Relaxed structures: Fd-3m HfW2(100) on I-42d ZnSiAs2(100)

2 cells of HfW2(100) on 1 of ZnSiAs2(100), with [011] along [010]; the film is strained by +4.6% and +2.0% in the plane and −2.8% along its normal. The learned potential PET-MAD placed the film on the substrate, for up to three pairs of terminations. DFT then relaxed up to 6 Å on each side of the interface, with the rest of the substrate held and the rest of the film rigid, and the same atoms of each slab alone.

The interface (32 As, 14 Hf, 16 Si, 28 W and 16 Zn atoms), relaxed in r2SCAN+rVV10:
106
Lattice="5.5918 0 0 0 10.9018 0 0 0 48" pbc="T T F"
As 1.087 0.588 6.943
As 4.821 9.709 7.097
Si 2.855 10.704 8.421
Zn 0.359 2.205 8.601
Si 0.398 8.126 8.574
Zn 2.111 6.354 8.734
As 4.31 6.88 9.743
As 4.02 1.402 9.757
As 1.393 4.137 9.77
As 1.541 9.562 10.014
Zn 5.534 0.068 11.208
Si 2.773 2.779 11.194
Si 5.543 5.436 11.168
Zn 2.883 8.112 11.303
As 4.194 4.088 12.541
As 1.468 1.363 12.611
As 1.327 6.814 12.611
As 4.194 9.539 12.682
Si 2.796 0 14.009
Zn 0 2.725 14.009
Zn 2.796 5.451 14.009
Si 0 8.176 14.009
As 1.398 9.539 15.337
As 4.123 1.363 15.407
As 4.264 6.814 15.407
As 1.398 4.088 15.478
Zn 0 0 16.805
Si 2.796 2.725 16.805
Si 0 5.451 16.805
Zn 2.796 8.176 16.805
As 4.194 4.088 18.133
As 1.468 1.363 18.203
As 1.327 6.814 18.203
As 4.194 9.539 18.274
Si 2.796 0 19.601
Zn 0 2.725 19.601
Zn 2.796 5.451 19.601
Si 0 8.176 19.601
As 1.398 9.539 20.929
As 4.123 1.363 20.999
As 4.264 6.814 20.999
As 1.398 4.088 21.07
Zn 0 0 22.397
Si 2.796 2.725 22.397
Si 0 5.451 22.397
Zn 2.796 8.176 22.397
As 1.457 1.35 23.803
As 4.171 4.088 23.794
As 1.387 6.787 23.769
As 4.218 9.518 23.788
Si 0.083 8.209 25.101
Si 2.767 10.786 25.124
Zn 0.035 2.722 25.257
Zn 2.747 5.454 25.329
As 4.24 7.144 26.52
As 1.278 9.655 26.526
As 3.898 1.146 26.697
As 1.199 4.19 26.789
Zn 3.694 9.372 27.724
As 3.895 4.032 28.067
Zn 5.567 1.32 28.541
Si 2.397 1.454 28.571
Si 5.304 6.805 28.63
As 2.107 6.872 28.693
Hf 1.07 9.485 29.313
Hf 1.068 4.133 29.382
W 3.857 10.882 30.122
W 3.871 2.692 30.233
W 3.801 5.489 30.194
W 3.814 8.203 30.187
Hf 1.045 1.368 31.13
Hf 0.97 6.832 31.259
W 2.419 9.559 32.013
W 5.227 9.559 32.01
W 2.433 4.102 32.055
W 5.223 4.106 32.05
Hf 3.829 1.367 32.932
Hf 3.794 6.836 32.954
W 1.028 0.024 33.861
W 1.03 2.731 33.874
W 1.022 5.459 33.889
W 1.021 8.21 33.883
Hf 3.818 4.104 34.782
Hf 3.818 9.555 34.782
W 2.42 1.38 35.703
W 5.215 1.379 35.702
W 2.42 6.831 35.703
W 5.215 6.83 35.702
Hf 1.022 4.104 36.638
Hf 1.022 9.555 36.638
W 3.821 0.015 37.558
W 3.82 2.74 37.56
W 3.821 5.466 37.558
W 3.82 8.191 37.56
Hf 1.026 1.378 38.474
Hf 1.026 6.829 38.474
W 2.43 4.105 39.403
W 5.213 4.109 39.406
W 2.43 9.556 39.403
W 5.213 9.56 39.406
Hf 3.821 1.382 40.237
Hf 3.821 6.833 40.237
W 1.022 0.111 41.044
W 1.023 2.65 41.041
W 1.022 5.562 41.044
W 1.023 8.101 41.041

The strained slab of Fd-3m HfW2(100) alone (14 Hf and 28 W atoms), relaxed in r2SCAN+rVV10:
42
Lattice="5.5918 0 0 0 10.9018 0 0 0 25.6" pbc="T T F"
Hf 0.948 4.035 7.067
Hf 0.944 9.486 7.07
W 3.734 2.623 7.822
W 3.735 5.447 7.822
W 3.735 8.071 7.828
W 3.735 10.9 7.828
Hf 0.941 1.31 8.689
Hf 0.942 6.759 8.689
W 2.34 4.035 9.521
W 5.134 4.035 9.518
W 2.34 9.486 9.519
W 5.133 9.486 9.518
Hf 3.736 1.309 10.455
Hf 3.736 6.76 10.455
W 0.94 2.681 11.383
W 0.94 5.388 11.383
W 0.94 8.132 11.383
W 0.94 10.839 11.383
Hf 3.736 4.034 12.284
Hf 3.736 9.485 12.284
W 2.338 1.31 13.204
W 5.134 1.309 13.204
W 2.338 6.76 13.204
W 5.134 6.76 13.204
Hf 0.94 4.034 14.139
Hf 0.94 9.485 14.139
W 3.739 2.67 15.062
W 3.739 5.396 15.059
W 3.739 8.121 15.062
W 3.739 10.847 15.059
Hf 0.944 1.308 15.975
Hf 0.944 6.759 15.975
W 2.349 4.035 16.905
W 5.131 4.039 16.908
W 2.349 9.486 16.905
W 5.131 9.49 16.908
Hf 3.74 1.312 17.739
Hf 3.74 6.763 17.739
W 0.941 0.04 18.546
W 0.942 2.58 18.543
W 0.941 5.491 18.546
W 0.942 8.031 18.543

The interface (32 As, 14 Hf, 16 Si, 28 W and 16 Zn atoms), relaxed in r2SCAN+rVV10:
106
Lattice="5.5918 0 0 0 10.9018 0 0 0 48" pbc="T T F"
As 1.087 0.588 6.631
As 4.821 9.709 6.784
Si 2.855 10.704 8.108
Zn 0.359 2.205 8.289
Si 0.398 8.126 8.262
Zn 2.111 6.354 8.421
As 4.02 1.402 9.445
As 4.31 6.88 9.43
As 1.393 4.137 9.457
As 1.541 9.562 9.702
Zn 5.534 0.068 10.895
Si 2.773 2.779 10.882
Si 5.543 5.436 10.856
Zn 2.883 8.112 10.99
As 4.194 4.088 12.229
As 1.468 1.363 12.299
As 1.327 6.814 12.299
As 4.194 9.539 12.37
Si 2.796 0 13.697
Zn 0 2.725 13.697
Zn 2.796 5.451 13.697
Si 0 8.176 13.697
As 1.398 9.539 15.024
As 4.123 1.363 15.095
As 4.264 6.814 15.095
As 1.398 4.088 15.165
Zn 0 0 16.493
Si 2.796 2.725 16.493
Si 0 5.451 16.493
Zn 2.796 8.176 16.493
As 4.194 4.088 17.82
As 1.468 1.363 17.891
As 1.327 6.814 17.891
As 4.194 9.539 17.961
Si 2.796 0 19.289
Zn 0 2.725 19.289
Zn 2.796 5.451 19.289
Si 0 8.176 19.289
As 1.398 9.539 20.616
As 4.123 1.363 20.687
As 4.264 6.814 20.687
As 1.398 4.088 20.757
Zn 0 0 22.085
Si 2.796 2.725 22.085
Si 0 5.451 22.085
Zn 2.796 8.176 22.085
As 4.2 4.104 23.417
As 1.414 1.364 23.481
As 1.312 6.852 23.468
As 4.186 9.549 23.55
Zn 2.817 5.526 24.818
Zn 5.516 2.712 24.929
Si 0.038 8.24 24.897
Si 2.703 10.839 24.863
As 1.474 4.126 26.242
As 3.84 1.394 26.259
As 4.191 6.989 26.27
As 1.459 9.475 26.367
Zn 5.578 0.314 27.528
Si 5.588 5.503 27.451
Si 2.173 2.477 27.838
Zn 4.157 8.783 27.994
As 4.522 3.454 28.287
As 2.88 6.242 29.365
W 0.513 1.943 29.691
W 0.468 7.343 29.709
W 0.603 4.659 29.774
W 0.31 9.977 29.824
Hf 3.221 3.315 30.639
Hf 3.196 8.741 30.716
W 1.853 0.547 31.51
W 4.624 0.551 31.486
W 4.616 6.011 31.523
W 1.779 6.047 31.682
Hf 0.42 3.31 32.455
Hf 0.41 8.743 32.467
W 3.23 1.932 33.362
W 3.226 4.652 33.386
W 3.236 7.394 33.397
W 3.215 10.127 33.388
Hf 0.423 0.578 34.297
Hf 0.407 6.024 34.321
W 1.826 3.304 35.214
W 4.622 3.305 35.214
W 1.826 8.755 35.214
W 4.622 8.755 35.214
Hf 3.224 0.578 36.134
Hf 3.224 6.029 36.134
W 0.43 1.944 37.053
W 0.43 4.663 37.054
W 0.43 7.395 37.053
W 0.43 10.114 37.054
Hf 3.226 3.302 37.984
Hf 3.226 8.753 37.984
W 1.829 0.58 38.889
W 4.626 0.58 38.889
W 1.829 6.031 38.889
W 4.626 6.031 38.889
Hf 0.434 3.303 39.781
Hf 0.434 8.754 39.781
W 3.228 1.962 40.648
W 3.22 4.651 40.647
W 3.228 7.413 40.648
W 3.22 10.102 40.647
Hf 0.434 0.581 41.357
Hf 0.434 6.032 41.357

The strained slab of Fd-3m HfW2(100) alone (14 Hf and 28 W atoms), relaxed in r2SCAN+rVV10:
42
Lattice="5.5918 0 0 0 10.9018 0 0 0 25.6" pbc="T T F"
W 0.335 2.099 7.067
W 0.335 4.654 7.068
W 0.335 7.55 7.067
W 0.335 10.105 7.068
Hf 3.131 3.376 7.858
Hf 3.131 8.827 7.858
W 1.736 0.651 8.715
W 4.525 0.651 8.716
W 1.736 6.102 8.715
W 4.525 6.102 8.716
Hf 0.335 3.376 9.666
Hf 0.335 8.827 9.666
W 3.131 2.018 10.565
W 3.13 4.735 10.565
W 3.131 7.469 10.565
W 3.13 10.186 10.565
Hf 0.334 0.651 11.499
Hf 0.334 6.102 11.499
W 1.732 3.376 12.398
W 4.528 3.376 12.398
W 1.732 8.827 12.398
W 4.528 8.827 12.398
Hf 3.13 0.65 13.318
Hf 3.13 6.101 13.318
W 0.336 2.016 14.237
W 0.336 4.735 14.238
W 0.336 7.466 14.237
W 0.336 10.186 14.238
Hf 3.132 3.374 15.169
Hf 3.132 8.825 15.169
W 1.735 0.652 16.074
W 4.532 0.652 16.073
W 1.735 6.103 16.074
W 4.532 6.103 16.073
Hf 0.34 3.375 16.966
Hf 0.34 8.826 16.966
W 3.134 2.034 17.832
W 3.126 4.723 17.831
W 3.134 7.485 17.832
W 3.126 10.174 17.831
Hf 0.34 0.653 18.541
Hf 0.34 6.104 18.541
